Relaxed point defects in HgCdTe2 (P-4m2)

Each is one defect in a periodic cell, named by the atoms that it adds and removes. Nearby atoms may have rearranged, and its site needn't be the most stable one. Unless it was free, the lattice is the bulk crystal's, which may come from another functional.

One interstitial H atom (Cd12HHg12Te24, charge +1), loosely relaxed in r2SCAN+rVV10:
49
Lattice="-4.6147 -9.2294 -6.5109 4.6147 -9.2294 6.5109 -9.2294 4.6147 6.5109" pbc="T T T"
Cd -7.053 -7.001 -3.173
Te -2.375 -13.856 -1.665
Te -6.918 -9.288 -1.599
Te -2.304 -9.262 -1.593
Te -6.964 -4.64 -1.617
Te -2.261 -4.596 -1.614
Hg -4.611 -4.664 -0.064
Hg -4.614 -9.222 0.036
Hg 0.026 -4.631 0.038
Hg -9.192 -4.635 0.107
Te -0.023 -11.514 1.612
Te -4.597 -6.915 1.636
Te -4.629 -2.372 1.624
Te -9.203 -2.291 1.648
Te -4.619 -11.541 1.651
Te -9.207 -6.967 1.651
Te 0.005 -6.92 1.658
Te 0.002 -2.319 1.703
Te 0.002 -15.841 1.807
H -0.028 -14.438 2.73
Cd -6.946 -11.518 3.23
Cd -6.894 -6.895 3.25
Cd -2.317 -11.575 3.259
Cd -11.488 -6.91 3.265
Cd -2.305 -6.934 3.264
Cd -6.905 -2.291 3.273
Cd -2.362 -2.329 3.26
Cd -11.413 -2.348 3.352
Te -6.845 -9.219 4.847
Te -6.857 -13.808 4.891
Te -2.312 -9.256 4.858
Te 2.204 -9.237 4.851
Te -6.927 -4.603 4.875
Te -2.313 -4.631 4.873
Te -6.93 0.024 4.876
Hg -9.259 4.069 6.107
Hg -9.224 -9.019 6.255
Hg -4.572 -9.2 6.544
Hg -9.206 -4.578 6.522
Hg -4.623 -4.642 6.487
Hg -0.04 -4.589 6.531
Hg -4.64 -0.028 6.5
Hg -0.083 -9.288 6.573
Te -0.013 -6.933 8.117
Te -4.611 -2.332 8.127
Te -4.605 -6.907 8.169
Cd -6.948 -6.947 9.725
Cd -6.889 -2.311 9.738
Cd -2.282 -6.898 9.767

One interstitial H atom (Cd12HHg12Te24, charge -1), relaxed in r2SCAN+rVV10:
49
Lattice="-4.6147 -9.2294 -6.5109 4.6147 -9.2294 6.5109 -9.2294 4.6147 6.5109" pbc="T T T"
Te -4.316 -6.95 -4.66
Cd -6.801 -6.945 -3.37
Cd -2.335 -11.597 -3.27
Te -6.967 -9.214 -1.663
Te -6.916 -4.666 -1.695
Te -2.258 -13.894 -1.635
Te -2.35 -9.34 -1.607
Te -2.413 -4.511 -1.559
Hg -9.309 -4.663 -0.216
Hg -9.244 -9.213 0.013
Hg -4.679 -9.235 -0.023
Hg -0.032 -4.475 -0.035
Hg -0.049 -18.33 0.108
Hg -0.005 -14.03 0.112
Hg -4.719 -4.459 0.106
Te -9.257 -2.292 1.285
Te 0.01 -6.915 1.499
Te -4.631 -11.553 1.618
Te -9.28 -6.868 1.588
Te -4.612 -6.908 1.585
Te 0.002 -11.616 1.656
Te -0.072 -2.251 1.694
Te -4.907 -2.28 1.848
Cd -6.949 -11.537 3.219
Cd 2.234 -6.953 3.219
Cd -6.944 -6.915 3.155
Cd -2.255 -6.889 3.158
Cd -2.451 -2.297 3.216
Cd -2.323 -11.552 3.251
Cd -7.521 -2.28 3.558
Cd -10.839 -2.29 3.669
H -9.196 -2.283 4.619
Te -7.062 -13.861 4.798
Te -7.033 -9.205 4.788
Te -2.241 -9.189 4.792
Te -2.313 -4.615 4.839
Te 2.294 -9.223 4.91
Te -6.898 -4.705 4.88
Te -6.917 0.147 4.887
Hg -4.641 -9.177 6.253
Hg -9.236 -4.747 6.487
Hg -4.599 -4.658 6.513
Hg 0.011 -4.618 6.451
Hg -0.009 -9.37 6.576
Te -4.627 -6.99 8.097
Te 0.066 -6.931 8.087
Te -4.655 -2.322 8.117
Cd -2.272 -6.893 9.646
Cd -6.906 -6.895 9.765

One interstitial H atom (Cd2HHg2Te4), relaxed in r2SCAN+rVV10 with the lattice free:
9
Lattice="-4.8104 -4.4398 -0.2211 0.0003 -4.129 6.6365 -0.0009 17.1373 -12.8305" pbc="T T T"
Te -4.807 10.859 -11.003
Cd -2.543 10.346 -9.434
Hg -4.806 7.542 -7.573
Hg -4.806 4.724 -6.311
Te -4.806 2.264 -4.443
Te -2.669 -0.437 -1.35
Te -2.132 4.003 -1.129
H -4.806 -3.11 1.08
Cd -2.258 -2.352 3.617

One interstitial F atom (Cd12FHg12Te24, atomic moments summing to 0.6 μB), loosely relaxed in r2SCAN+rVV10:
49
Lattice="-4.6147 -9.2294 -6.5109 4.6147 -9.2294 6.5109 -9.2294 4.6147 6.5109" pbc="T T T"
Cd -6.911 -6.891 -3.226
Cd -2.295 -6.886 -3.24
Te -2.308 -13.801 -1.613
Te -6.945 -9.179 -1.589
Te -2.295 -9.194 -1.635
Te -6.893 -4.573 -1.628
Te -2.275 -4.591 -1.608
Te -11.537 -5.334 -1.097
Hg -0.01 -13.834 0.011
Hg -9.279 -9.192 0.026
Hg -4.599 -9.193 -0.015
Hg -0.023 -9.234 0.043
Hg -4.581 -4.586 0.01
Hg -9.093 -4.619 0.091
Hg 0.018 -4.592 0.069
Hg -0.125 -0.002 0.113
Te -4.581 -11.509 1.615
Te -4.598 -6.891 1.641
Te -9.228 -2.292 1.649
Te 0.009 -16.124 1.66
Te -0.004 -11.531 1.679
Te 0.004 -6.917 1.674
Te -4.618 -2.288 1.661
Te -9.156 -6.959 1.751
Te -0.081 -2.342 1.769
Cd -6.921 -11.097 3.059
Cd -2.317 -11.482 3.284
Cd 2.3 -11.514 3.299
Cd -11.532 -6.889 3.254
Cd -2.308 -6.885 3.27
Cd 2.314 -6.872 3.289
Cd -6.851 -6.8 3.316
Cd -6.926 -2.292 3.264
Cd -2.375 -2.287 3.364
F -6.886 -12.337 4.815
Te -2.307 -9.187 4.896
Te 2.297 -9.194 4.887
Te -6.914 -9.041 4.945
Te -2.341 -4.615 4.928
Te -6.933 -4.534 4.936
Te -6.941 -0.017 4.883
Hg -4.607 -9.242 6.514
Hg -0.005 -9.226 6.525
Hg -0.01 -4.607 6.503
Hg -4.632 -4.641 6.553
Te 0.03 -6.902 8.149
Te -4.646 -2.297 8.144
Te -4.642 -6.933 8.17
Cd -2.303 -6.969 9.674

One interstitial C atom (CCd12Hg12Te24, charge +2), loosely relaxed in r2SCAN+rVV10:
49
Lattice="-4.6147 -9.2294 -6.5109 4.6147 -9.2294 6.5109 -9.2294 4.6147 6.5109" pbc="T T T"
Te -4.603 -7.281 -4.618
C -4.6 -9.239 -3.267
Cd -7.039 -6.768 -3.25
Te -6.561 -9.22 -1.877
Te -2.533 -9.232 -1.844
Te -2.337 -13.931 -1.647
Te -6.944 -4.57 -1.572
Te -2.319 -4.501 -1.526
Hg -0.173 -9.224 -0.014
Hg -9.267 -4.55 0.048
Hg -4.676 -4.699 0.053
Hg -4.565 -9.241 0.174
Te -9.089 -6.931 1.582
Te -0.007 -6.891 1.626
Te -4.641 -2.339 1.625
Te -4.595 -11.576 1.679
Te -0.058 -11.538 1.657
Te -4.577 -6.926 1.725
Te -9.208 -2.272 1.668
Te 0.033 -1.986 1.874
Cd -6.918 -11.543 3.24
Cd 2.286 -11.528 3.23
Cd -11.348 -7.047 3.227
Cd -2.333 -11.525 3.321
Cd -6.877 -6.99 3.327
Cd -2.269 -6.872 3.305
Cd -2.412 -2.429 3.259
Cd -6.904 -2.314 3.267
Cd -11.442 -2.124 3.327
Te 2.234 -9.217 4.819
Te -6.813 0.078 4.785
Te -6.885 -13.832 4.863
Te -6.859 -9.3 4.926
Te -2.254 -9.2 4.868
Te -7.079 -4.628 4.852
Te -2.379 -4.622 4.94
Hg -9.229 -8.962 6.3
Hg -9.113 -0.183 6.311
Hg -4.792 -4.755 6.422
Hg -4.497 -9.228 6.525
Hg -0.046 -4.569 6.487
Hg 0.009 -9.258 6.563
Hg -4.751 -0.066 6.671
Te -0.005 -6.9 8.087
Te -4.553 -2.424 8.081
Te -4.644 -6.942 8.157
Cd -2.296 -6.82 9.675
Cd -6.863 -2.34 9.671
Hg -4.652 -4.643 12.787

One interstitial C atom (CCd12Hg12Te24), loosely relaxed in r2SCAN+rVV10:
49
Lattice="-4.6147 -9.2294 -6.5109 4.6147 -9.2294 6.5109 -9.2294 4.6147 6.5109" pbc="T T T"
C -4.11 -7.394 -4.866
Cd -2.418 -11.517 -3.306
Cd -2.631 -6.918 -3.33
Cd -7.332 -6.737 -2.897
Te -2.379 -13.827 -1.717
Te -2.278 -9.216 -1.673
Te -2.293 -4.66 -1.679
Te -6.892 -9.194 -1.626
Te -6.832 -4.455 -1.444
Hg -4.537 -9.225 -0.018
Hg 0.002 -9.139 0.002
Hg -9.15 -4.591 0.126
Hg -4.429 -4.603 0.118
Hg -0.028 -4.606 0.054
Hg -12.86 -4.294 0.257
Te -1.249 -15.771 1.154
Te -0.007 -2.205 1.495
Te -4.622 -11.546 1.602
Te 0 -11.416 1.727
Te -9.264 -6.967 1.655
Te -4.619 -6.953 1.667
Te 0.003 -6.906 1.7
Te -4.616 -2.272 1.668
Te -9.347 -2.318 1.75
Cd -6.958 -11.628 3.196
Cd -6.953 -2.385 3.247
Cd -2.249 -2.241 3.193
Cd -2.371 -11.523 3.264
Cd -6.948 -7.008 3.26
Cd -2.326 -6.916 3.296
Cd 2.314 -11.46 3.378
Cd 2.294 -7.085 3.352
Te -6.633 -14.028 4.65
Te -2.277 -4.557 4.846
Te -6.903 -9.34 4.875
Te -2.274 -9.227 4.904
Te -6.932 -4.687 4.868
Te -6.95 -0.112 4.913
Te 2.641 -9.271 5.051
Hg 0.189 -9.309 6.346
Hg -9.233 -8.721 6.265
Hg -4.563 -9.335 6.546
Hg -4.583 -4.61 6.463
Hg -4.598 -0.035 6.497
Hg -0.019 -4.702 6.568
Te -0.151 -7.051 8.137
Te -4.747 -6.952 8.07
Te -4.67 -2.339 8.146
Cd -2.5 -7.165 9.681

One interstitial C atom (CCd12Hg12Te24, charge -2), relaxed in r2SCAN+rVV10:
49
Lattice="-4.6147 -9.2294 -6.5109 4.6147 -9.2294 6.5109 -9.2294 4.6147 6.5109" pbc="T T T"
C -4.788 -7.114 -3.455
Cd -2.611 -7.214 -3.098
Cd -5.485 -5.225 -2.687
Te -6.25 -8.37 -2.334
Te -2.414 -13.912 -1.701
Te -2.089 -9.524 -1.575
Te -2.308 -4.739 -1.559
Te -7.046 -3.811 -1.033
Hg -4.641 -9.315 -0.253
Hg -9.437 -4.887 0.187
Hg -4.399 -4.403 0.342
Te -0.817 -16.403 1.021
Te -9.193 -7.342 1.395
Te -4.711 -11.508 1.538
Te -4.625 -6.941 1.565
Te -0.109 -11.856 1.691
Te -0.037 -7.057 1.68
Te -9.545 -2.415 1.737
Te -0.059 -2.428 1.731
Te -4.646 -2.121 1.905
Cd -11.409 -7.062 3.098
Cd -7.02 -6.881 3.109
Cd -7.034 -11.607 3.195
Cd -2.471 -11.258 3.222
Cd 2.238 -11.705 3.258
Cd -2.381 -6.762 3.254
Cd -7.173 -2.314 3.318
Cd 2.257 -7.11 3.356
Cd -2.29 -1.895 3.522
Te -6.856 -13.987 4.724
Te -6.869 -9.238 4.754
Te 2.232 -9.464 4.893
Te -2.331 -9.017 4.939
Te -6.889 -4.688 4.885
Te -2.297 -4.459 4.869
Te -6.866 -0.079 4.985
Hg -3.899 -0.703 5.674
Hg -9.171 -9.446 6.294
Hg -9.159 -0.083 6.543
Hg -9.031 4.326 6.452
Hg -4.657 -9.386 6.55
Hg 0.003 -9.085 6.619
Hg -0.059 -4.833 6.583
Hg -4.555 -4.618 6.596
Hg -9.087 -4.816 6.666
Te -4.686 -7.018 8.134
Te -4.748 -2.312 8.171
Te 0.142 -6.914 8.398
Cd -2.322 -7.16 9.673

One interstitial C atom (CCd12Hg12Te24, charge -1, atomic moments summing to 0.5 μB), loosely relaxed in r2SCAN+rVV10:
49
Lattice="-4.6147 -9.2294 -6.5109 4.6147 -9.2294 6.5109 -9.2294 4.6147 6.5109" pbc="T T T"
C -3.939 -7.601 -4.721
Cd -2.527 -11.504 -3.366
Cd -2.531 -6.933 -3.239
Cd -7.274 -6.75 -3.045
Te -2.415 -13.778 -1.758
Te -2.24 -9.274 -1.637
Te -6.907 -9.175 -1.648
Te -2.271 -4.654 -1.648
Te -6.832 -4.475 -1.515
Hg -4.541 -9.203 -0.052
Hg -0.112 -13.612 -0.009
Hg 0.014 -9.205 0.032
Hg -9.078 -4.57 0.146
Hg -4.469 -4.589 0.082
Hg -0.052 -4.594 0.173
Hg -12.523 -4.18 0.204
Te -1.095 -15.956 1.169
Te -0.076 -2.117 1.414
Te -4.636 -11.522 1.576
Te -4.61 -2.245 1.635
Te -0.019 -11.453 1.73
Te -9.297 -6.946 1.664
Te -4.663 -6.94 1.66
Te -0.015 -6.946 1.709
Te -9.289 -2.28 1.751
Cd -6.958 -11.571 3.191
Cd -6.909 -2.358 3.247
Cd -2.247 -2.243 3.184
Cd -2.39 -11.48 3.257
Cd -6.983 -7.006 3.286
Cd -2.359 -6.91 3.283
Cd 2.256 -11.461 3.392
Cd 2.27 -7.045 3.386
Te -6.506 -14.034 4.525
Te -2.327 -4.552 4.842
Te -7.008 -9.325 4.913
Te -2.291 -9.206 4.917
Te -6.932 -4.666 4.869
Te -6.986 -0.108 4.949
Te 2.636 -9.272 5.023
Hg 0.207 -9.213 6.36
Hg -4.629 -9.319 6.489
Hg -0.017 -4.68 6.507
Hg -4.603 -4.6 6.504
Hg -4.597 0 6.484
Te -4.811 -6.962 8.069
Te -0.231 -7.002 8.121
Te -4.69 -2.307 8.156
Cd -2.559 -7.213 9.663

One interstitial C atom (CCd12Hg12Te24, charge +1, atomic moments summing to 0.6 μB), loosely relaxed in r2SCAN+rVV10:
49
Lattice="-4.6147 -9.2294 -6.5109 4.6147 -9.2294 6.5109 -9.2294 4.6147 6.5109" pbc="T T T"
C -4.1 -7.477 -4.851
Cd -2.343 -11.549 -3.3
Cd -7.525 -7.028 -2.837
Te -2.339 -4.727 -1.806
Te -2.284 -13.843 -1.662
Te -2.294 -9.255 -1.663
Te -6.919 -9.37 -1.551
Te -6.873 -4.625 -1.593
Hg -4.58 -13.806 0.028
Hg -4.539 -9.215 0.012
Hg -9.207 -4.569 -0.008
Hg -4.477 -4.646 -0.007
Hg -9.266 -9.241 0.079
Hg -13.469 -4.655 0.397
Te -0.985 -15.464 1.4
Te -9.231 -6.9 1.633
Te -4.577 -6.925 1.635
Te -0.025 -2.49 1.605
Te -9.219 -2.308 1.649
Te -4.615 -2.334 1.6
Te -4.653 -11.524 1.659
Te 0.008 -11.354 1.73
Te 0.023 -6.88 1.686
Cd -11.657 -2.456 3.051
Cd -6.902 -6.891 3.209
Cd -2.33 -2.369 3.219
Cd -6.894 -2.315 3.248
Cd -6.991 -11.565 3.258
Cd -2.368 -11.571 3.263
Cd -2.298 -6.951 3.278
Cd 2.314 -7.047 3.335
Cd 2.338 -11.47 3.372
Te -6.78 -9.218 4.827
Te -6.894 -13.86 4.875
Te -2.259 -9.261 4.882
Te -6.913 -4.615 4.867
Te -2.271 -4.643 4.889
Te -6.894 -0.007 4.859
Te 2.546 -9.241 5.063
Hg -9.077 -8.522 6.151
Hg -9.278 -0.139 6.336
Hg 0.119 -9.293 6.421
Hg -4.588 -4.601 6.474
Hg -9.216 -4.481 6.486
Hg -4.503 -9.214 6.581
Te -0.152 -6.964 8.102
Te -4.683 -6.89 8.135
Te -4.66 -2.335 8.162
Cd -2.423 -6.931 9.767

One interstitial C atom (CCd12Hg12Te24, charge +3, atomic moments summing to 0.5 μB), loosely relaxed in r2SCAN+rVV10:
49
Lattice="-4.6147 -9.2294 -6.5109 4.6147 -9.2294 6.5109 -9.2294 4.6147 6.5109" pbc="T T T"
Te -4.58 -7.394 -4.535
C -4.561 -9.227 -3.227
Cd -7.064 -6.772 -3.239
Te -6.396 -9.221 -1.911
Te -2.581 -9.217 -1.866
Te -2.374 -13.942 -1.651
Te -6.938 -4.577 -1.58
Te -2.362 -4.485 -1.578
Hg -4.664 -13.81 0.03
Hg -4.678 -4.671 0.046
Hg -9.275 -4.53 -0.013
Hg -0.008 -9.233 0.076
Hg -4.5 -9.249 0.281
Te -9.084 -6.892 1.57
Te -0.02 -6.894 1.649
Te -9.172 -2.279 1.634
Te -4.621 -2.326 1.598
Te -4.612 -11.594 1.714
Te -0.074 -11.553 1.67
Te -4.569 -6.889 1.71
Te 0.055 -1.84 1.993
Cd -6.873 -2.324 3.231
Cd -6.953 -11.52 3.25
Cd -2.35 -11.525 3.338
Cd -11.288 -7.052 3.262
Cd -6.862 -7.01 3.298
Cd -2.297 -6.884 3.319
Cd -2.446 -2.441 3.278
Cd -11.374 -2.107 3.295
Te -6.901 -13.825 4.849
Te 2.212 -9.233 4.837
Te -7.069 -4.635 4.81
Te -6.828 0.061 4.762
Te -6.846 -9.286 4.925
Te -2.272 -9.202 4.868
Te -2.346 -4.629 4.944
Hg -9.173 -0.445 6.11
Hg -9.243 -8.792 6.15
Hg -4.767 -4.753 6.375
Hg -4.499 -9.21 6.547
Hg -0.024 -9.24 6.545
Hg -5.028 -0.056 6.868
Te -4.636 -6.92 8.139
Te -0.013 -6.915 8.102
Te -4.576 -2.452 8.081
Cd -6.922 -6.884 9.708
Cd -2.311 -6.814 9.678
Cd -6.858 -2.369 9.695
Hg -4.661 -4.652 12.755

One interstitial C atom (CCd12Hg12Te24, charge +4), relaxed in r2SCAN+rVV10:
49
Lattice="-4.6147 -9.2294 -6.5109 4.6147 -9.2294 6.5109 -9.2294 4.6147 6.5109" pbc="T T T"
Te -4.638 -7.412 -4.568
C -4.615 -9.209 -3.274
Cd -7.108 -6.714 -3.241
Te -6.402 -9.203 -1.961
Te -2.79 -9.204 -2.012
Te -2.37 -13.919 -1.646
Te -6.957 -4.543 -1.582
Te -2.38 -4.496 -1.533
Hg -4.658 -13.819 0.029
Hg -9.281 -4.533 -0.005
Hg -4.725 -4.657 0.059
Hg -4.545 -9.248 0.326
Te -9.088 -6.889 1.572
Te -4.669 -2.32 1.597
Te -4.61 -11.603 1.7
Te -0.049 -11.647 1.722
Te -4.585 -6.879 1.701
Te 0.013 -6.851 1.684
Te -9.18 -2.294 1.653
Te -0.01 -1.79 1.97
Cd -6.955 -11.508 3.235
Cd -11.327 -7.088 3.201
Cd -11.418 -2.023 3.23
Cd -2.363 -11.485 3.337
Cd -6.871 -7.053 3.302
Cd -2.307 -6.926 3.297
Cd -2.515 -2.456 3.282
Cd -6.894 -2.304 3.266
Te -6.883 -13.814 4.837
Te 2.167 -9.234 4.818
Te -7.011 -4.656 4.799
Te -6.817 0.077 4.775
Te -6.807 -9.306 4.937
Te -2.278 -9.198 4.884
Te -2.3 -4.65 4.904
Hg -9.215 -8.761 6.083
Hg -9.17 -0.494 6.057
Hg -4.687 -4.776 6.344
Hg -4.477 -9.216 6.59
Hg -0.036 -9.237 6.559
Hg -5.063 -0.068 6.915
Hg -8.727 -4.655 6.954
Te -4.626 -6.914 8.142
Te -0.032 -6.912 8.095
Te -4.567 -2.473 8.072
Cd -6.881 -6.921 9.743
Cd -2.314 -6.808 9.683
Cd -6.814 -2.343 9.725
Hg -4.674 -4.663 12.642

One interstitial B atom (BCd12Hg12Te24, charge +3), relaxed in r2SCAN+rVV10:
49
Lattice="-4.6147 -9.2294 -6.5109 4.6147 -9.2294 6.5109 -9.2294 4.6147 6.5109" pbc="T T T"
Te -4.628 -7.331 -4.618
B -4.612 -9.218 -3.254
Cd -7.068 -6.766 -3.241
Te -6.503 -9.215 -1.876
Te -2.696 -9.214 -1.903
Te -2.373 -13.918 -1.652
Te -6.942 -4.562 -1.593
Te -2.374 -4.506 -1.559
Hg -9.261 -4.532 -0.018
Hg -4.704 -4.629 0.06
Hg -4.584 -9.251 0.299
Te -9.1 -6.874 1.591
Te -4.649 -2.302 1.605
Te -4.614 -11.611 1.694
Te -0.065 -11.626 1.696
Te -4.59 -6.875 1.691
Te -0.004 -6.846 1.674
Te -9.191 -2.297 1.66
Te 0.005 -1.888 1.912
Cd -6.945 -11.535 3.242
Cd -11.352 -7.046 3.224
Cd -2.37 -11.502 3.332
Cd -6.869 -7.036 3.297
Cd -2.321 -6.929 3.297
Cd -2.461 -2.428 3.273
Cd -6.891 -2.292 3.253
Cd -11.437 -2.095 3.261
Te 2.198 -9.229 4.796
Te -7.003 -4.641 4.8
Te -6.816 0.077 4.783
Te -6.895 -13.826 4.854
Te -6.816 -9.303 4.924
Te -2.286 -9.207 4.885
Te -2.303 -4.649 4.897
Hg -9.223 -8.824 6.118
Hg -9.172 -0.421 6.094
Hg -4.681 -4.754 6.351
Hg -0.01 -9.234 6.524
Hg -0.045 -4.621 6.543
Hg -4.497 -9.228 6.589
Hg -8.817 -4.635 6.879
Hg -4.984 -0.041 6.871
Te -4.631 -6.913 8.139
Te -0.026 -6.932 8.109
Te -4.564 -2.452 8.072
Cd -6.904 -6.922 9.728
Cd -2.316 -6.811 9.686
Cd -6.83 -2.331 9.705
Hg -4.678 -4.648 12.718

One interstitial B atom (BCd12Hg12Te24, charge +1), relaxed in r2SCAN+rVV10:
49
Lattice="-4.6147 -9.2294 -6.5109 4.6147 -9.2294 6.5109 -9.2294 4.6147 6.5109" pbc="T T T"
Te -4.599 -7.149 -4.675
B -4.59 -9.241 -3.286
Cd -7.064 -6.79 -3.25
Te -6.695 -9.231 -1.804
Te -2.507 -9.238 -1.78
Te -2.243 -13.926 -1.596
Te -6.96 -4.567 -1.592
Te -2.232 -4.523 -1.545
Hg -4.611 -4.663 -0.067
Hg -0.135 -9.218 -0.039
Hg 0.058 -14.006 0.123
Hg -9.266 -4.609 0.097
Hg -4.623 -9.231 0.235
Te -0.06 -11.573 1.572
Te -9.137 -6.996 1.558
Te -0.036 -6.867 1.568
Te -9.208 -2.262 1.622
Te -4.667 -2.342 1.605
Te -4.608 -11.609 1.657
Te -4.606 -6.87 1.696
Te 0.046 -2.084 1.824
Cd -6.924 -11.535 3.242
Cd 2.234 -11.547 3.213
Cd -2.422 -2.438 3.235
Cd -2.299 -11.521 3.272
Cd -11.337 -7.064 3.269
Cd -6.929 -6.927 3.298
Cd -2.27 -6.907 3.273
Cd -6.934 -2.286 3.279
Cd -11.402 -2.15 3.326
Te -6.862 -13.847 4.846
Te 2.234 -9.224 4.814
Te -6.941 -9.257 4.887
Te -2.277 -9.215 4.865
Te -7.014 -4.603 4.875
Te -2.398 -4.639 4.922
Te -6.85 0.043 4.865
Hg -4.598 -9.199 6.445
Hg -0.011 -4.58 6.381
Hg -4.459 -0.09 6.391
Hg 0.002 -9.242 6.556
Hg -4.753 -4.658 6.555
Hg -9.083 0.16 6.599
Te -0.034 -6.879 8.076
Te -4.602 -2.32 8.127
Te -4.65 -6.953 8.162
Cd -2.309 -6.915 9.718
Cd -6.954 -2.306 9.69
Hg -4.63 -4.618 12.779

One interstitial B atom (BCd12Hg12Te24, charge -1), loosely relaxed in r2SCAN+rVV10:
49
Lattice="-4.6147 -9.2294 -6.5109 4.6147 -9.2294 6.5109 -9.2294 4.6147 6.5109" pbc="T T T"
B -3.884 -9.206 -5.329
Te -4.432 -7.18 -4.361
Cd -7.003 -6.799 -3.1
Te -2.137 -9.182 -1.628
Te -2.217 -14.058 -1.466
Te -6.879 -9.158 -1.53
Te -7.18 -4.576 -1.433
Te -2.185 -4.399 -1.443
Hg -4.75 -4.657 -0.21
Hg -4.445 -9.159 -0.022
Hg -4.627 -13.857 0.122
Hg -9.194 -9.125 0.086
Hg -10.967 -4.59 0.777
Te -0.02 -11.777 1.442
Te -0.023 -6.691 1.428
Te -4.514 -11.461 1.565
Te -4.564 -6.875 1.644
Te -9.137 -6.797 1.634
Te -9.109 -2.374 1.581
Te -4.563 -2.352 1.63
Te 0.197 -2.006 2.169
Cd -2.21 -11.732 3.235
Cd -6.873 -11.537 3.187
Cd -2.208 -6.932 3.193
Cd -6.863 -6.949 3.292
Cd -6.869 -2.263 3.291
Cd -2.394 -2.228 3.387
Cd -11.118 -2.07 3.49
Cd -11.128 -7.105 3.563
Te 1.986 -9.281 4.299
Te -6.066 -13.849 4.421
Te -2.224 -9.297 4.735
Te -6.883 -9.297 4.896
Te -6.862 -4.608 4.896
Te -2.226 -4.633 4.857
Te -6.881 0.07 4.925
Hg 4.177 -9.231 5.895
Hg 0.074 -9.356 6.419
Hg -4.477 -9.346 6.421
Hg -4.54 -4.638 6.501
Hg -9.083 -9.8 6.623
Hg -9.14 -4.622 6.61
Hg -9.075 0.614 6.653
Te 0.125 -7.068 8.047
Te -4.511 -7 8.051
Te -4.568 -2.3 8.106
Cd -6.922 -7.149 9.488
Cd -6.98 -2.152 9.541
Cd -2.223 -6.942 9.689

One interstitial B atom (BCd12Hg12Te24, atomic moments summing to 0.6 μB), relaxed in r2SCAN+rVV10:
49
Lattice="-4.6147 -9.2294 -6.5109 4.6147 -9.2294 6.5109 -9.2294 4.6147 6.5109" pbc="T T T"
B -3.882 -9.211 -5.448
Te -4.368 -7.196 -4.442
Cd -6.926 -6.858 -3.144
Te -2.165 -9.186 -1.579
Te -2.203 -14.051 -1.494
Te -6.912 -9.177 -1.531
Te -7.123 -4.608 -1.514
Te -2.247 -4.383 -1.45
Hg -4.765 -4.661 -0.093
Hg -4.512 -9.17 -0.015
Hg -4.604 -13.856 0.052
Hg -9.228 -9.151 0.101
Hg -10.897 -4.611 0.855
Te 0.015 -11.77 1.433
Te -0.022 -6.698 1.434
Te -4.485 -11.501 1.567
Te -9.131 -6.813 1.65
Te -9.124 -2.369 1.626
Te -4.568 -2.341 1.646
Te -4.576 -6.901 1.665
Te 0.239 -2 2.07
Cd -2.159 -11.707 3.224
Cd -6.828 -11.51 3.166
Cd -2.202 -6.934 3.197
Cd -6.865 -6.922 3.322
Cd -6.868 -2.277 3.313
Cd -2.342 -2.214 3.349
Cd -11.143 -7.073 3.58
Cd -11.132 -2.08 3.552
Te 1.885 -9.261 4.316
Te -6.113 -13.838 4.533
Te -2.285 -9.293 4.746
Te -2.21 -4.616 4.821
Te -6.885 -9.294 4.889
Te -6.849 -4.6 4.923
Te -6.891 0.076 4.924
Hg 4.1 -9.222 5.84
Hg -4.526 -9.334 6.456
Hg -0.035 -9.344 6.453
Hg -4.501 -4.636 6.486
Hg -9.089 -9.759 6.601
Hg -9.133 -4.623 6.615
Hg -9.116 0.54 6.615
Te 0.152 -7.029 8.048
Te -4.485 -6.979 8.073
Te -4.545 -2.318 8.123
Cd -6.899 -7.11 9.497
Cd -6.968 -2.159 9.532
Cd -2.18 -6.952 9.682

One interstitial B atom (BCd12Hg12Te24, charge +2, atomic moments summing to 0.6 μB), loosely relaxed in r2SCAN+rVV10:
49
Lattice="-4.6147 -9.2294 -6.5109 4.6147 -9.2294 6.5109 -9.2294 4.6147 6.5109" pbc="T T T"
Te -4.603 -7.281 -4.679
B -4.475 -9.234 -3.364
Cd -7.06 -6.787 -3.262
Te -6.518 -9.211 -1.868
Te -2.561 -9.23 -1.882
Te -2.386 -13.961 -1.583
Te -6.984 -4.586 -1.569
Te -2.352 -4.469 -1.523
Hg -8.732 -9.308 -0.159
Hg -4.717 -4.695 0.044
Hg -9.255 -4.646 0.145
Hg -4.534 -9.238 0.244
Te -9.161 -7.036 1.586
Te -4.672 -2.333 1.617
Te -4.669 -11.578 1.714
Te -0.121 -11.603 1.678
Te -4.635 -6.9 1.741
Te -0.082 -6.849 1.653
Te -9.208 -2.288 1.667
Te 0.029 -1.958 1.839
Cd -7.034 -11.601 3.249
Cd 2.265 -11.516 3.202
Cd -11.374 -7.132 3.246
Cd -6.971 -6.982 3.311
Cd -2.348 -6.877 3.339
Cd -2.444 -2.398 3.252
Cd -6.917 -2.194 3.29
Cd -11.445 -2.061 3.293
Cd -2.414 -11.522 3.351
Te 2.177 -9.201 4.789
Te -7.021 -4.593 4.821
Te -6.84 -13.868 4.877
Te -6.839 -9.312 4.898
Te -2.271 -9.199 4.885
Te -2.384 -4.599 4.941
Te -6.71 0.085 4.93
Hg -9.205 -8.909 6.192
Hg -9.103 -0.296 6.172
Hg -4.753 -4.653 6.491
Hg -4.513 -9.233 6.555
Hg 0 -9.234 6.582
Hg -0.098 -4.582 6.551
Hg -9.033 -4.621 6.728
Te -4.667 -6.926 8.144
Te -0.075 -6.91 8.137
Te -4.627 -2.318 8.073
Cd -2.379 -6.913 9.748
Cd -6.905 -2.303 9.657
Hg -4.661 -4.653 12.651
